Relaxed point defects in Pd5Ge2 (C2/c)

Each is one defect in a periodic cell, named by the atoms that it adds and removes. Nearby atoms may have rearranged, and its site needn't be the most stable one. Unless it was free, the lattice is the bulk crystal's, which may come from another functional.

One interstitial C atom (CGe16Pd40), relaxed in r2SCAN with the lattice free:
57
Lattice="-5.9325 3.0883 -5.4244 6.9423 3.0896 -5.4917 -5.9338 -9.278 -5.4292" pbc="T T T"
Pd -5.075 -3.052 -14.995
Ge -3.825 -1.511 -13.606
Pd -1.653 -0.315 -12.445
Pd -5.295 -3.183 -12.258
Pd -2.461 -3.279 -12.068
Ge -0.414 -4.721 -11.152
Ge -6.851 -1.545 -11.115
Pd -4.154 -0.823 -11.088
Ge -0.346 1.564 -11.083
Pd -6.633 -5.303 -10.869
C -2.199 -1.55 -10.892
Pd -0.199 3.944 -10.758
Ge -4.051 -4.664 -10.701
Pd -0.244 -2.276 -10.696
Pd -1.992 -5.911 -9.693
Pd -8.393 -2.791 -9.656
Pd -1.936 0.18 -9.716
Pd -5.536 -2.913 -9.521
Pd 0.898 0.084 -9.526
Pd -2.714 3.476 -9.357
Pd -9.098 -5.902 -9.342
Pd -2.744 -2.784 -9.338
Ge -7.022 -4.65 -8.477
Pd -4.464 -5.309 -8.303
Pd -4.474 0.845 -8.311
Ge -0.663 4.616 -8.337
Pd 1.997 -2.199 -8.24
Ge -0.572 -1.588 -8.178
Pd 2.013 3.982 -8.215
Pd -0.462 -3.988 -8.119
Pd -0.476 2.197 -8.139
Pd -6.865 -7.033 -7.981
Pd -6.876 -0.879 -7.989
Ge 2.2 1.563 -8.018
Ge -4.29 -7.718 -7.865
Ge -4.317 -1.539 -7.815
Pd -2.26 -6.472 -6.958
Pd 4.251 2.703 -6.997
Pd -2.242 -0.287 -6.95
Pd -5.803 -3.276 -6.771
Pd 0.678 -0.047 -6.789
Pd 3.528 -0.277 -6.666
Pd -2.955 2.738 -6.658
Pd -2.946 -3.398 -6.636
Ge -0.905 1.567 -5.688
Pd 1.735 2.235 -5.597
Pd -4.785 -7.04 -5.453
Pd -0.622 -2.237 -5.414
Pd -4.706 -0.885 -5.423
Ge -4.488 -4.644 -5.177
Ge 1.949 -1.467 -5.207
Ge -4.5 1.522 -5.175
Pd -2.451 0.352 -4.205
Pd 0.379 0.184 -4.075
Pd -3.147 -2.805 -3.909
Ge -1.117 -1.559 -3.002
Pd 0.148 -0.183 -1.364
